Relaxed point defects in Li2SnSe3 (Cmc21)

Each is one defect in a periodic cell, named by the atoms that it adds and removes. Nearby atoms may have rearranged, and its site needn't be the most stable one. Unless it was free, the lattice is the bulk crystal's, which may come from another functional.

One Se vacancy (Li24Se35Sn12, charge +2), loosely relaxed in r2SCAN+rVV10:
71
Lattice="12.6614 0 0 0 0 -13.453 6.3307 10.861 -6.7265" pbc="T T T"
Se 10.601 9.655 -17.859
Se 14.731 9.652 -17.848
Se 6.332 9.544 -17.67
Li 8.695 8.212 -17.239
Li 16.634 8.199 -17.248
Sn 12.662 8.543 -17.082
Sn 6.327 9.106 -15.11
Se 16.762 8.348 -14.579
Se 8.555 8.366 -14.57
Se 12.653 8.542 -14.456
Se 6.332 4.84 -14.424
Se 10.559 4.975 -14.402
Se 14.768 4.974 -14.387
Se 12.647 1.214 -14.196
Sn 6.328 2.349 -13.684
Sn 12.661 6.07 -13.669
Li 10.55 9.817 -13.596
Li 14.764 9.807 -13.608
Li 2.282 2.605 -13.499
Li 10.361 2.611 -13.513
Li 4.227 6.013 -13.484
Li 8.442 6.018 -13.488
Sn 12.651 1.259 -11.307
Se 6.331 2.401 -11.068
Se 12.664 6.062 -11.068
Se 10.532 9.581 -11.093
Se 14.796 9.58 -11.105
Se 4.24 6.008 -11.003
Se 8.431 6.006 -11.003
Se 2.135 2.354 -10.925
Se 10.51 2.364 -10.95
Se 6.346 9.649 -10.574
Li 10.556 4.834 -10.258
Li 14.778 4.836 -10.266
Sn 6.335 4.879 -10.308
Sn 12.667 8.554 -10.347
Li 4.248 1.099 -10.213
Li 8.414 1.099 -10.213
Li 8.683 8.304 -9.965
Li 16.661 8.316 -9.994
Sn 6.327 9.489 -7.935
Se 14.741 4.959 -7.755
Se 4.192 1.324 -7.703
Se 8.468 1.315 -7.705
Se 6.335 4.819 -7.694
Se 10.574 4.977 -7.75
Se 12.666 8.542 -7.735
Se 8.494 8.461 -7.406
Se 16.815 8.455 -7.435
Sn 12.662 6.062 -6.97
Sn 6.333 2.34 -6.944
Li 4.218 6.009 -6.898
Li 8.441 6.013 -6.878
Li 10.568 9.827 -6.917
Li 14.759 9.83 -6.906
Li 2.417 2.776 -6.658
Li 10.264 2.769 -6.693
Se 4.212 5.774 -4.398
Se 8.448 5.786 -4.381
Se 12.665 6.054 -4.351
Se 6.34 2.285 -4.333
Se 2.125 2.406 -4.194
Se 10.554 2.395 -4.225
Sn 12.668 1.337 -3.559
Sn 6.331 4.767 -3.594
Li 4.19 1.087 -3.494
Li 8.49 1.086 -3.507
Li 10.561 4.792 -3.44
Li 14.766 4.806 -3.423
Se 4.21 1.325 -0.991
Se 8.442 1.322 -1.005

One Se vacancy (Li24Se35Sn12, charge -2), loosely relaxed in r2SCAN+rVV10:
71
Lattice="12.6614 0 0 0 0 -13.453 6.3307 10.861 -6.7265" pbc="T T T"
Se 14.753 9.57 -17.84
Se 10.517 9.552 -17.737
Se 6.414 9.678 -17.366
Sn 12.667 8.491 -17.065
Li 16.759 8.473 -16.757
Li 8.579 8.333 -16.64
Li 2.049 2.377 -14.858
Sn 6.36 9.699 -14.785
Se 6.257 4.711 -14.696
Se 12.679 8.425 -14.447
Se 10.576 4.778 -14.304
Se 14.794 4.853 -14.26
Se 16.882 8.604 -14.196
Se 8.411 8.518 -14.076
Se 12.641 1.221 -13.939
Sn 6.305 2.316 -13.836
Li 8.293 5.958 -13.657
Li 10.536 9.811 -13.738
Sn 12.653 5.928 -13.64
Li 4.353 6.089 -13.63
Li 14.773 9.852 -13.637
Li 10.374 2.441 -13.215
Se 6.34 2.355 -11.299
Sn 13.152 1.478 -11.167
Se 4.345 5.939 -11.155
Se 8.408 5.892 -11.168
Se 10.535 9.516 -11.192
Se 14.751 9.575 -11.102
Se 12.655 6.024 -11.017
Se 10.735 2.263 -10.705
Se 6.302 9.654 -10.663
Li 8.437 1.178 -10.452
Li 10.439 4.745 -10.34
Li 8.596 8.162 -10.255
Sn 12.638 8.542 -10.335
Li 4.538 1.046 -10.24
Li 14.94 5.166 -10.196
Li 16.722 8.214 -10.235
Sn 6.381 4.785 -10.013
Sn 6.308 9.67 -7.993
Se 8.309 1.31 -7.876
Se 4.183 1.381 -7.777
Se 10.486 5.05 -7.768
Se 14.753 4.895 -7.696
Se 8.426 8.403 -7.695
Se 16.836 8.44 -7.662
Se 12.662 8.498 -7.7
Se 12.753 1.32 -7.308
Li 10.391 2.57 -7.134
Sn 12.627 5.991 -6.984
Li 14.836 9.782 -6.926
Sn 6.307 2.356 -6.842
Se 6.313 4.908 -6.794
Li 10.444 9.654 -6.827
Li 2.329 2.602 -6.634
Li 4.055 6.152 -6.581
Li 8.564 6.157 -6.518
Sn 12.567 1.223 -4.69
Se 10.422 2.449 -4.501
Se 6.283 2.193 -4.263
Se 12.621 6.001 -4.346
Se 2.043 2.41 -4.069
Se 4.09 6.119 -4.085
Sn 6.307 4.878 -4.023
Se 8.571 6.02 -4.034
Li 4.14 0.986 -3.536
Li 8.505 1.097 -3.511
Li 10.549 4.677 -3.357
Li 14.748 4.886 -3.355
Se 4.21 1.09 -1.031
Se 8.502 1.274 -1.027

One Se vacancy (Li24Se35Sn12, charge +1, atomic moments summing to 0.6 μB), loosely relaxed in r2SCAN+rVV10:
71
Lattice="12.6614 0 0 0 0 -13.453 6.3307 10.861 -6.7265" pbc="T T T"
Se 10.579 9.596 -17.845
Se 14.747 9.602 -17.841
Se 6.326 9.622 -17.529
Sn 12.664 8.523 -17.062
Li 8.603 8.291 -17.017
Li 16.718 8.282 -17.026
Sn 6.317 9.764 -14.758
Se 8.443 8.48 -14.463
Se 16.862 8.464 -14.471
Se 6.329 4.837 -14.424
Se 10.543 4.939 -14.394
Se 14.767 4.929 -14.384
Se 12.652 8.507 -14.449
Sn 6.328 2.352 -13.698
Sn 12.656 6.028 -13.688
Li 14.83 9.71 -13.651
Li 4.232 6.107 -13.552
Li 10.478 9.715 -13.64
Li 2.273 2.563 -13.499
Li 10.378 2.568 -13.524
Li 8.424 6.12 -13.548
Sn 12.653 1.233 -11.214
Se 6.335 2.381 -11.076
Se 12.665 6.057 -11.077
Se 10.553 9.59 -11.113
Se 14.781 9.588 -11.121
Se 10.509 2.387 -10.966
Se 4.238 5.961 -11.048
Se 8.438 5.964 -11.044
Se 2.137 2.375 -10.938
Se 6.348 9.666 -10.651
Sn 12.669 8.548 -10.356
Sn 6.338 4.865 -10.324
Li 4.231 1.07 -10.235
Li 8.438 1.074 -10.236
Li 10.564 4.833 -10.239
Li 14.774 4.836 -10.247
Li 8.652 8.305 -10.086
Li 16.695 8.311 -10.109
Sn 6.327 9.461 -7.993
Se 4.212 1.262 -7.714
Se 8.45 1.263 -7.72
Se 6.33 4.796 -7.71
Se 10.579 4.925 -7.72
Se 14.739 4.917 -7.724
Se 12.66 8.509 -7.737
Se 16.801 8.421 -7.559
Se 8.51 8.423 -7.54
Sn 6.332 2.313 -6.957
Sn 12.662 6.032 -6.95
Li 4.216 6.001 -6.86
Li 10.557 9.789 -6.904
Li 14.762 9.789 -6.899
Li 10.326 2.646 -6.762
Li 8.441 6.002 -6.849
Li 2.348 2.647 -6.743
Se 6.344 2.331 -4.348
Se 2.121 2.388 -4.268
Se 10.554 2.391 -4.287
Se 4.224 5.869 -4.35
Se 8.451 5.874 -4.342
Se 12.675 6.032 -4.337
Sn 12.667 1.342 -3.567
Sn 6.338 4.828 -3.59
Li 4.203 1.101 -3.517
Li 8.483 1.098 -3.527
Li 10.54 4.789 -3.444
Li 14.805 4.791 -3.435
Se 4.217 1.295 -1
Se 8.433 1.29 -1.012
Se 12.656 1.177 -0.785

One Se vacancy (Li24Se35Sn12, charge -1, atomic moments summing to 0.6 μB), loosely relaxed in r2SCAN+rVV10:
71
Lattice="12.6614 0 0 0 0 -13.453 6.3307 10.861 -6.7265" pbc="T T T"
Se 14.762 9.544 -17.855
Se 10.508 9.543 -17.759
Se 6.423 9.651 -17.386
Sn 12.661 8.508 -17.066
Li 16.788 8.389 -16.852
Li 8.575 8.265 -16.715
Li 1.995 2.423 -14.871
Sn 6.363 9.658 -14.806
Se 6.258 4.721 -14.435
Se 12.663 8.451 -14.447
Se 10.581 4.768 -14.317
Se 14.796 4.894 -14.287
Se 16.862 8.554 -14.29
Se 8.437 8.467 -14.152
Se 12.631 1.23 -13.928
Sn 6.304 2.194 -13.764
Sn 12.645 5.96 -13.662
Li 10.521 9.812 -13.714
Li 8.4 5.974 -13.589
Li 14.78 9.82 -13.625
Li 4.264 6.132 -13.541
Li 10.385 2.442 -13.185
Sn 13.171 1.451 -11.166
Se 6.368 2.307 -11.224
Se 10.553 9.582 -11.172
Se 8.47 5.95 -11.092
Se 4.294 5.999 -11.059
Se 14.745 9.607 -11.097
Se 12.642 6.041 -11.038
Se 10.757 2.256 -10.684
Se 6.295 9.643 -10.645
Li 8.505 1.121 -10.377
Li 10.488 4.716 -10.268
Sn 12.639 8.552 -10.332
Li 4.46 1.037 -10.219
Sn 6.39 4.829 -10.163
Li 14.877 5.093 -10.173
Li 8.598 8.274 -10.23
Li 16.698 8.307 -10.15
Sn 6.311 9.679 -7.966
Se 8.316 1.298 -7.82
Se 4.177 1.387 -7.745
Se 14.731 4.881 -7.68
Se 10.477 5.047 -7.728
Se 8.426 8.411 -7.669
Se 12.666 8.505 -7.703
Se 16.842 8.458 -7.592
Se 12.763 1.269 -7.298
Se 6.324 4.959 -7.328
Li 10.417 2.556 -7.132
Sn 12.618 6 -6.972
Sn 6.305 2.45 -6.932
Li 14.831 9.802 -6.935
Li 10.448 9.658 -6.85
Li 4.142 6.093 -6.727
Li 2.314 2.599 -6.612
Li 8.458 6.126 -6.614
Sn 12.568 1.209 -4.683
Se 10.436 2.445 -4.503
Se 6.287 2.334 -4.316
Se 12.619 6.014 -4.337
Se 4.195 5.985 -4.219
Se 2.03 2.412 -4.059
Se 8.478 5.899 -4.134
Sn 6.303 4.833 -3.583
Li 4.159 1.048 -3.529
Li 8.491 1.134 -3.55
Li 10.557 4.67 -3.371
Li 14.757 4.898 -3.384
Se 8.516 1.305 -1.058
Se 4.164 1.125 -1.022

One Li vacancy (Li23Se36Sn12, charge -1), relaxed in r2SCAN+rVV10:
71
Lattice="12.6614 0 0 0 0 -13.453 6.3307 10.861 -6.7265" pbc="T T T"
Se 10.544 9.53 -17.861
Se 14.743 9.672 -17.794
Se 6.229 9.6 -17.437
Sn 12.663 8.549 -17.043
Li 16.639 8.243 -16.938
Li 8.544 8.305 -16.917
Sn 6.227 9.618 -14.801
Se 10.448 5.074 -14.462
Se 6.383 4.849 -14.41
Se 16.79 8.365 -14.373
Se 12.647 8.531 -14.429
Se 8.408 8.523 -14.35
Se 4.083 1.501 -14.228
Se 12.94 1.258 -14.079
Se 14.609 4.664 -14.143
Li 10.521 2.558 -13.89
Sn 6.339 2.337 -13.705
Sn 12.608 6.019 -13.69
Li 4.135 5.916 -13.637
Li 10.465 9.82 -13.614
Li 14.818 9.753 -13.643
Li 8.409 6.166 -13.46
Sn 12.702 1.233 -11.457
Se 10.515 2.414 -11.273
Se 6.471 2.38 -11.071
Se 4.287 5.947 -11.089
Se 12.569 6.072 -11.051
Se 14.81 9.517 -11.108
Se 10.598 9.709 -11.063
Se 8.509 5.934 -10.956
Se 6.372 9.57 -10.639
Li 4.242 1.135 -10.523
Li 14.777 4.745 -10.426
Se 1.977 2.214 -10.29
Sn 6.367 4.857 -10.312
Sn 12.664 8.548 -10.322
Li 8.615 1.172 -10.156
Li 10.568 4.656 -10.127
Li 16.718 8.248 -10.053
Li 8.685 8.331 -10.125
Sn 6.384 9.661 -7.982
Se 4.305 1.266 -7.891
Se 14.845 5.092 -7.803
Se 6.334 4.832 -7.685
Se 12.632 8.541 -7.703
Se 8.495 1.339 -7.612
Se 10.644 4.868 -7.594
Se 8.516 8.447 -7.577
Se 16.903 8.492 -7.515
Se 12.416 1.194 -7.268
Li 2.118 2.527 -7.305
Sn 6.315 2.339 -6.949
Li 8.478 6.041 -6.898
Sn 12.736 6.044 -6.944
Li 14.813 9.788 -6.877
Li 10.491 9.89 -6.944
Li 4.254 6.086 -6.737
Li 10.286 2.636 -6.442
Sn 12.718 1.169 -4.658
Se 2.204 2.402 -4.562
Se 8.414 5.919 -4.372
Se 6.295 2.344 -4.324
Se 12.793 6.055 -4.318
Se 4.147 5.812 -4.232
Se 10.65 2.356 -3.922
Li 8.467 1.061 -3.627
Sn 6.333 4.837 -3.569
Li 10.599 4.878 -3.522
Li 4.093 1.193 -3.313
Li 14.784 4.559 -3.221
Se 8.397 1.247 -1.102

One Sn vacancy (Li24Se36Sn11, charge -4), loosely relaxed in r2SCAN+rVV10:
71
Lattice="12.6614 0 0 0 0 -13.453 6.3307 10.861 -6.7265" pbc="T T T"
Se 10.447 9.387 -17.768
Se 14.677 9.737 -17.711
Se 6.029 9.572 -17.501
Sn 12.637 8.528 -16.931
Li 8.693 7.899 -16.666
Li 16.435 8.289 -16.641
Se 10.186 5.267 -15.218
Sn 6.227 9.639 -14.869
Se 5.924 4.678 -14.69
Se 14.754 4.968 -14.456
Se 12.652 8.409 -14.365
Se 8.322 8.484 -14.209
Se 12.665 1.253 -14.076
Se 16.799 8.558 -14.076
Li 10.2 2.873 -13.975
Li 8.006 5.915 -13.948
Sn 6.181 2.442 -13.712
Sn 12.419 5.705 -13.714
Li 2.333 2.582 -13.628
Li 10.517 9.699 -13.604
Li 14.69 9.844 -13.63
Li 4.199 6.011 -13.509
Sn 12.599 1.258 -11.386
Se 10.517 2.671 -11.263
Se 8.43 5.794 -11.214
Se 14.724 9.683 -11.076
Se 6.25 2.307 -11.038
Se 2.115 2.451 -11.022
Se 4.234 5.946 -10.989
Se 10.548 9.506 -11.036
Se 12.705 6.027 -10.837
Se 6.458 9.579 -10.691
Li 4.104 1.013 -10.368
Li 8.518 1.33 -10.31
Sn 6.332 4.792 -10.281
Li 16.734 8.372 -10.277
Sn 12.696 8.487 -10.275
Li 8.653 8.1 -10.17
Li 14.82 4.803 -10.102
Li 10.538 4.867 -9.969
Sn 6.348 9.64 -8.039
Se 4.236 1.164 -7.857
Se 8.445 1.336 -7.771
Se 6.361 4.767 -7.674
Se 16.82 8.526 -7.707
Se 14.978 4.975 -7.585
Se 8.388 8.263 -7.582
Se 12.736 8.565 -7.623
Se 12.66 1.269 -7.386
Se 10.632 5.009 -7.352
Sn 6.276 2.242 -6.856
Li 2.371 2.512 -6.874
Sn 12.865 6.081 -6.882
Li 10.463 9.572 -6.837
Li 14.861 9.869 -6.785
Li 10.367 2.5 -6.688
Li 4.402 6.264 -6.526
Li 8.365 6.038 -6.193
Sn 12.771 1.197 -4.716
Se 6.168 2.534 -4.405
Se 2.234 2.403 -4.318
Li 10.801 4.789 -4.279
Se 13.083 6.08 -4.291
Se 5.006 6.46 -4.175
Se 10.61 2.264 -4.143
Se 8.491 5.5 -3.673
Li 8.183 1.256 -3.559
Li 4.3 1.065 -3.508
Li 3.046 5.05 -3.4
Se 8.298 1.293 -1.015
Se 4.185 1.046 -0.933

One interstitial Se atom (Li24Se37Sn12, charge -2), loosely relaxed in r2SCAN+rVV10:
73
Lattice="12.6614 0 0 0 0 -13.453 6.3307 10.861 -6.7265" pbc="T T T"
Se 10.648 9.788 -17.862
Li 8.51 8.279 -17.789
Se 6.226 9.727 -17.835
Se 14.775 9.658 -17.705
Li 16.845 8.387 -16.958
Sn 12.643 8.621 -17.008
Se 8.469 8.207 -15.162
Sn 6.527 9.688 -14.549
Se 6.411 4.805 -14.401
Se 10.606 4.969 -14.436
Se 14.86 5.08 -14.41
Se 16.963 8.548 -14.422
Se 12.59 8.552 -14.373
Se 12.546 1.334 -13.875
Li 2.192 2.551 -13.785
Sn 6.36 2.307 -13.71
Sn 12.71 6.04 -13.665
Li 10.187 9.611 -13.72
Li 8.515 6.22 -13.603
Li 14.857 9.703 -13.59
Li 10.375 2.594 -13.529
Li 4.308 6.209 -13.516
Se 7.781 10.355 -12.474
Se 2.226 2.556 -11.245
Se 6.32 2.431 -11.083
Se 10.372 2.627 -11.053
Se 10.503 9.455 -11.071
Se 14.814 9.549 -11.05
Sn 12.62 1.461 -11.036
Se 4.211 6.025 -10.993
Se 12.725 6.03 -11.038
Se 8.375 6.18 -11.039
Sn 6.338 4.931 -10.355
Li 10.487 4.968 -10.253
Sn 12.677 8.528 -10.311
Li 8.49 1.206 -10.231
Li 4.092 1.264 -10.18
Li 14.85 4.749 -10.105
Li 8.342 8.494 -9.893
Li 16.57 8.255 -9.782
Se 6.033 9.624 -9.744
Se 12.721 1.328 -8.326
Se 8.468 1.217 -7.715
Se 4.24 1.259 -7.654
Se 6.352 4.791 -7.733
Se 10.59 4.915 -7.727
Se 12.685 8.448 -7.686
Se 14.712 4.668 -7.566
Se 16.637 8.254 -7.256
Se 8.401 8.423 -7.254
Li 10.676 2.419 -7.154
Sn 6.128 9.614 -7.109
Sn 6.377 2.301 -6.974
Li 8.469 5.969 -6.884
Sn 12.692 5.963 -6.936
Li 10.527 9.736 -6.919
Li 4.162 5.84 -6.815
Li 14.748 9.765 -6.775
Li 2.057 2.155 -6.616
Se 10.733 2.259 -4.589
Se 8.616 5.61 -4.424
Se 6.382 2.286 -4.345
Se 4.403 5.953 -4.314
Se 12.668 6.116 -4.311
Sn 12.837 1.006 -4.077
Se 2.145 2.548 -3.961
Li 4.177 1.073 -3.642
Li 8.646 1.126 -3.596
Sn 6.452 4.785 -3.578
Li 10.721 4.542 -3.47
Li 14.851 4.992 -3.457
Se 4.284 1.245 -1.083
Se 8.468 1.245 -1.03

One interstitial Se atom (Li24Se37Sn12, charge -1, atomic moments summing to 0.6 μB), loosely relaxed in r2SCAN+rVV10:
73
Lattice="12.6614 0 0 0 0 -13.453 6.3307 10.861 -6.7265" pbc="T T T"
Se 6.226 9.777 -17.956
Se 10.685 9.769 -17.856
Li 8.496 8.343 -17.775
Se 14.832 9.602 -17.737
Sn 12.687 8.587 -17.034
Li 16.908 8.396 -16.938
Se 8.475 8.264 -15.148
Se 6.416 4.821 -14.444
Se 10.602 4.967 -14.422
Se 14.835 5.027 -14.44
Se 12.632 8.539 -14.402
Se 16.939 8.499 -14.404
Se 12.613 1.407 -14.276
Sn 6.529 9.53 -14.241
Sn 6.36 2.325 -13.725
Li 2.203 2.57 -13.74
Sn 12.715 6.041 -13.673
Li 10.248 9.569 -13.701
Li 10.451 2.585 -13.585
Li 4.291 6.124 -13.585
Li 8.527 6.218 -13.628
Li 14.856 9.738 -13.591
Se 7.689 10.248 -12.17
Se 2.152 2.442 -11.221
Se 6.344 2.395 -11.094
Se 10.481 2.529 -11.103
Se 4.192 5.911 -11.075
Se 12.749 6.024 -11.053
Se 8.38 6.122 -11.06
Se 10.532 9.436 -11.087
Se 14.809 9.613 -11.065
Sn 12.645 1.399 -10.572
Sn 6.336 4.887 -10.369
Li 8.521 1.165 -10.26
Li 10.513 4.908 -10.285
Sn 12.709 8.525 -10.327
Li 4.124 1.236 -10.171
Li 14.831 4.695 -10.143
Li 16.572 8.186 -10.026
Se 6.056 9.574 -9.984
Li 8.445 8.418 -9.923
Se 12.697 1.221 -8.022
Se 8.439 1.253 -7.73
Se 6.314 4.783 -7.749
Se 10.591 4.878 -7.747
Se 12.71 8.445 -7.698
Se 4.172 1.234 -7.636
Se 14.738 4.737 -7.609
Se 16.735 8.368 -7.485
Se 8.468 8.476 -7.327
Sn 6.23 9.666 -7.188
Sn 6.321 2.291 -6.976
Li 10.601 2.435 -6.983
Li 8.457 5.985 -6.951
Sn 12.677 5.96 -6.953
Li 10.594 9.771 -6.908
Li 4.172 5.949 -6.846
Li 14.776 9.755 -6.799
Li 2.062 2.318 -6.614
Se 8.543 5.71 -4.472
Se 6.323 2.322 -4.355
Se 10.64 2.33 -4.442
Se 4.346 6.002 -4.342
Se 12.647 6.089 -4.33
Se 2.131 2.546 -4.064
Li 4.145 1.062 -3.626
Sn 6.402 4.825 -3.624
Li 8.555 1.168 -3.544
Sn 12.696 1.276 -3.48
Li 10.603 4.659 -3.471
Li 14.84 4.97 -3.487
Se 4.269 1.268 -1.07
Se 8.475 1.25 -0.999

One interstitial Li atom (Li25Se36Sn12, charge +1), relaxed in r2SCAN+rVV10:
73
Lattice="12.6614 0 0 0 0 -13.453 6.3307 10.861 -6.7265" pbc="T T T"
Se 14.838 9.469 -17.798
Se 10.622 9.66 -17.787
Se 6.419 9.532 -17.391
Sn 12.682 8.523 -17.031
Li 8.706 8.276 -16.911
Li 16.737 8.218 -16.729
Sn 6.395 9.699 -14.785
Se 14.9 5.039 -14.498
Se 6.338 4.834 -14.391
Se 12.654 8.492 -14.409
Se 10.704 4.797 -14.254
Se 8.528 8.464 -14.277
Se 16.955 8.54 -14.187
Se 12.539 1.22 -14.042
Li 2.233 2.568 -13.805
Sn 6.322 2.342 -13.679
Li 8.539 5.955 -13.687
Sn 12.792 6.007 -13.669
Li 14.813 9.799 -13.688
Li 4.288 6.108 -13.497
Li 10.573 9.752 -13.463
Li 10.34 2.524 -13.173
Li 8.185 8.347 -11.776
Sn 12.788 1.139 -11.42
Se 2.254 2.376 -11.183
Se 6.331 2.356 -11.055
Se 8.437 5.925 -11.067
Se 14.692 9.717 -11.146
Se 4.192 5.88 -10.998
Se 12.823 6.033 -11.048
Se 10.429 9.357 -10.875
Se 6.246 9.635 -10.714
Se 10.697 2.249 -10.644
Li 8.471 1.024 -10.386
Li 10.674 4.736 -10.409
Sn 6.314 4.832 -10.29
Li 16.632 8.323 -10.275
Sn 12.716 8.506 -10.308
Li 4.171 1.129 -10.096
Li 14.822 4.63 -10.074
Li 9.502 7.431 -9.189
Sn 6.291 9.622 -8.07
Se 8.423 1.278 -7.857
Se 10.461 5.225 -7.866
Se 6.328 4.83 -7.678
Se 16.801 8.446 -7.72
Se 12.715 8.55 -7.687
Se 4.231 1.282 -7.556
Se 14.691 4.863 -7.565
Se 12.887 1.291 -7.363
Li 10.491 2.642 -7.278
Se 8.353 8.531 -7.246
Sn 6.393 2.336 -6.939
Li 4.191 6.086 -6.877
Sn 12.623 6.068 -6.926
Li 10.521 9.832 -6.869
Li 14.862 9.79 -6.86
Li 8.36 6.057 -6.632
Li 2.448 2.63 -6.418
Sn 12.593 1.243 -4.741
Se 10.446 2.459 -4.604
Se 4.292 5.936 -4.352
Se 6.386 2.346 -4.322
Se 12.568 6.033 -4.315
Se 8.539 5.846 -4.162
Se 2.017 2.311 -3.922
Li 4.216 1.019 -3.651
Sn 6.357 4.833 -3.557
Li 14.774 4.84 -3.582
Li 8.57 1.191 -3.439
Li 10.587 4.596 -3.307
Se 4.283 1.271 -1.108
Se 8.489 1.335 -0.908

One interstitial Sn atom (Li24Se36Sn13, charge +2), relaxed in r2SCAN+rVV10:
73
Lattice="12.6614 0 0 0 0 -13.453 6.3307 10.861 -6.7265" pbc="T T T"
Se 14.652 9.651 -17.976
Se 10.446 9.432 -17.689
Se 6.539 9.619 -17.401
Li 16.784 8.491 -17.28
Sn 12.664 8.544 -17.027
Li 8.719 8.17 -16.409
Sn 6.241 9.655 -14.782
Se 16.748 8.45 -14.673
Se 6.155 4.842 -14.38
Se 10.572 5.003 -14.449
Se 12.724 8.523 -14.411
Se 14.846 5.04 -14.145
Se 12.817 1.333 -14.042
Se 8.269 8.533 -13.919
Sn 6.347 2.349 -13.657
Li 10.523 9.682 -13.727
Li 10.441 2.632 -13.57
Li 8.367 6.001 -13.615
Sn 12.642 6.052 -13.615
Li 14.877 9.659 -13.5
Li 2.382 2.633 -13.434
Li 4.213 6.346 -13.323
Sn 12.665 1.195 -11.435
Se 10.599 9.628 -11.198
Se 8.543 5.805 -11.102
Se 6.339 2.382 -11.042
Se 10.54 2.371 -11.018
Se 12.599 6.038 -10.996
Se 14.803 9.499 -10.982
Se 2.124 2.42 -10.864
Se 4.346 6.139 -10.81
Se 6.228 9.635 -10.672
Li 8.577 8.274 -10.459
Li 4.21 1.029 -10.445
Li 14.841 4.922 -10.393
Li 8.505 1.086 -10.264
Sn 6.417 4.871 -10.291
Sn 12.62 8.523 -10.304
Li 10.577 4.709 -10.104
Li 16.661 8.416 -9.725
Li 1.938 2.422 -8.392
Sn 6.478 9.725 -8.035
Se 8.567 8.416 -7.857
Se 4.26 1.2 -7.839
Se 8.524 1.144 -7.72
Se 6.398 4.751 -7.664
Se 14.701 4.951 -7.684
Se 12.658 8.53 -7.686
Se 10.482 4.982 -7.611
Se 12.571 1.286 -7.301
Se 17.031 8.713 -7.181
Sn 6.427 2.226 -7.055
Li 14.789 9.917 -7.053
Li 4.303 6.234 -7.041
Sn 12.568 6.079 -6.889
Li 10.472 9.651 -6.754
Li 10.3 2.626 -6.731
Li 8.398 6.184 -6.721
Sn 3.475 3.413 -5.747
Sn 12.558 1.216 -4.684
Se 6.217 2.334 -4.385
Se 4.123 5.858 -4.359
Se 12.677 6.035 -4.293
Se 10.468 2.428 -4.195
Se 8.333 6.007 -4.209
Se 1.956 2.367 -3.74
Li 8.421 1.059 -3.604
Sn 6.287 4.822 -3.516
Li 10.521 4.843 -3.503
Li 4.131 0.945 -3.292
Li 14.692 4.932 -3.14
Se 8.453 1.441 -1.109
Se 4.245 1.192 -0.817

One interstitial Sn atom (Li24Se36Sn13, charge +1, atomic moments summing to 0.7 μB), loosely relaxed in r2SCAN+rVV10:
73
Lattice="12.6614 0 0 0 0 -13.453 6.3307 10.861 -6.7265" pbc="T T T"
Se 14.675 9.602 -18.008
Se 10.449 9.419 -17.766
Se 6.547 9.638 -17.411
Li 16.803 8.398 -17.331
Sn 12.657 8.552 -17.048
Li 8.77 8.178 -16.381
Sn 6.245 9.645 -14.791
Se 16.789 8.373 -14.697
Se 10.557 5.027 -14.479
Se 12.706 8.542 -14.425
Se 14.846 5.072 -14.178
Se 12.796 1.349 -14.053
Se 6.16 4.994 -14.051
Se 8.274 8.553 -13.897
Li 10.508 9.689 -13.69
Sn 6.33 2.481 -13.612
Li 10.426 2.657 -13.599
Sn 12.635 6.061 -13.642
Li 14.918 9.63 -13.567
Li 2.361 2.653 -13.479
Li 8.417 6.032 -13.495
Li 4.155 6.358 -13.183
Sn 12.659 1.214 -11.44
Se 10.556 9.583 -11.166
Se 6.341 2.357 -11.014
Se 10.542 2.414 -11.045
Se 8.557 5.818 -10.996
Se 12.599 6.035 -11.017
Se 14.792 9.506 -11.022
Se 2.115 2.453 -10.89
Se 4.339 6.134 -10.691
Se 6.226 9.655 -10.669
Li 4.182 1.014 -10.52
Li 8.53 1.063 -10.362
Li 8.545 8.27 -10.37
Li 14.819 4.935 -10.342
Sn 12.618 8.518 -10.32
Sn 6.422 4.838 -10.235
Li 10.597 4.714 -10.048
Li 16.64 8.445 -9.725
Li 1.984 2.418 -8.381
Se 4.23 1.1 -7.968
Sn 6.447 9.737 -8.032
Se 8.612 1.077 -7.853
Se 8.513 8.412 -7.779
Se 14.694 4.965 -7.681
Se 12.654 8.538 -7.703
Se 6.401 4.612 -7.645
Se 10.468 4.995 -7.57
Se 12.578 1.283 -7.318
Se 16.989 8.737 -7.185
Sn 6.443 2.01 -7.143
Li 14.755 9.984 -7.076
Li 4.335 6.231 -7.036
Sn 12.575 6.078 -6.882
Li 10.471 9.711 -6.829
Li 10.278 2.603 -6.741
Li 8.336 6.144 -6.646
Sn 3.599 3.407 -5.753
Sn 12.6 1.241 -4.695
Se 6.237 2.257 -4.558
Se 4.126 5.802 -4.383
Se 12.654 6.036 -4.285
Se 10.495 2.431 -4.196
Se 8.253 6.076 -4.15
Se 2.009 2.349 -3.749
Li 8.391 1.078 -3.626
Li 10.433 4.901 -3.566
Li 4.26 0.964 -3.355
Sn 6.287 4.737 -3.316
Li 14.704 4.932 -3.194
Se 8.407 1.523 -1.125
Se 4.268 1.274 -0.864
